Relaxed structures from a DFT study of the reaction P-O + HF → P-F + H-O of one molecule with one P-O bond in phosphosilicate glass with one P to eight Si (modelled as Si32P4O74)

They can include metastable forms, forms that only their symmetry keeps from distorting, and reference structures, such as a clean host or a free molecule. Many lattices were held, and may come from another functional. Learned potentials proposed many of the starting structures, and made any amorphous part.

A cell of the film after the reaction (1 F, 1 H, 74 O, 4 P and 32 Si atoms), relaxed in r2SCAN+rVV10:
112
Lattice="12.1253 0.0608 -0.2685 0.059 11.2453 0.1404 -0.2671 0.1407 11.6367" pbc="T T T"
O 10.579 3.298 -0.159
P 11.412 4.488 -0.183
O 2.615 3.999 0.014
Si 11.113 7.368 0.173
O 3.095 10.477 0.191
Si 6.476 8.022 0.349
O 5.056 8.789 0.309
Si 9.113 9.666 0.308
O 7.188 1.991 0.519
O 7.651 9.084 0.678
O 5.458 0.061 0.769
Si 3.622 3.034 0.796
Si 4.438 10.11 0.991
O 0.918 0.198 1.284
F 0.144 4.538 1.378
O 6.337 6.851 1.436
O 2.807 1.948 1.663
O 9.742 10.229 1.67
O 4.459 3.965 1.8
O 11.244 7.465 1.788
Si 7.709 2.294 2.034
O 8.612 3.648 2.118
Si 1.6 1.165 2.397
O 4.155 9.85 2.544
O 8.621 1.114 2.629
O 1.763 6.496 2.58
O 9.703 5.872 2.868
O 0.474 2.151 2.987
O 6.391 2.581 2.966
Si 6.011 6.759 3.014
Si 5.33 3.796 3.133
Si 9.263 10.874 3.077
P 10.638 7.079 3.163
Si 9.329 4.351 3.376
O 6.06 5.207 3.393
O 4.603 7.446 3.48
O 2.239 0.347 3.61
O 10.738 3.69 3.775
P 1.241 5.969 3.82
O 7.204 7.535 3.769
O 8.028 10.102 3.752
O 11.882 6.472 3.941
O 10.026 8.163 3.9
Si 4.361 9.008 3.904
O 1.183 4.429 3.987
O 10.557 10.92 4.033
Si 0.138 3.168 4.181
O 4.35 3.532 4.399
Si 7.252 8.958 4.549
O 8.354 4.325 4.642
O 5.704 9.467 4.694
O 3.072 9.331 4.832
O 2.056 6.481 5.072
Si 2.28 10.73 5.106
O 0.754 10.458 5.538
Si 11.277 10.692 5.456
O 0.4 2.528 5.629
Si 4.58 3.919 5.953
O 7.901 8.672 5.983
O 3 0.339 6.092
O 6.088 4.439 6.14
Si 7.706 4.547 6.109
O 10.848 0.78 6.165
O 10.789 9.423 6.324
O 3.63 5.172 6.427
P 2.214 5.822 6.515
O 8.19 6.017 6.567
Si 11.718 2.044 6.663
O 4.163 2.646 6.821
O 1.104 4.967 6.899
O 8.201 3.331 7.041
Si 8.045 7.53 7.11
Si 3.878 1.102 7.194
O 5.286 0.364 7.421
O 10.765 3.138 7.355
O 2.427 7.095 7.389
Si 10.499 9.07 7.868
O 0.635 1.409 8.017
O 6.682 7.575 7.958
O 9.339 7.95 7.983
Si 9.347 3.085 8.158
O 7.653 10.909 8.475
O 3.119 1.083 8.627
O 11.813 8.484 8.602
O 10.173 10.424 8.681
O 9.223 1.647 8.896
Si 6.106 11.078 8.874
Si 2.796 7.197 8.993
Si 1.752 1.792 9.098
O 4.375 7.263 9.082
O 1.914 3.393 9.161
O 9.157 4.257 9.242
Si 5.783 8.022 9.189
O 5.522 9.621 9.26
Si 8.996 11.335 9.267
O 2.223 5.899 9.72
O 2.113 8.475 9.69
O 5.938 0.889 9.965
H 9.265 3.939 10.162
Si 0.586 8.7 10.173
Si 1.66 4.52 10.263
O 6.51 7.522 10.542
O 1.368 1.322 10.589
O 0.052 4.678 10.58
O 0.437 10.174 10.805
O 8.791 10.98 10.841
O 9.748 8.579 11.345
O 4.372 2.462 11.388
O 0.137 7.672 11.358
Si 5.628 1.43 11.455
O 10.365 5.976 11.464
Si 1.35 11.222 11.62
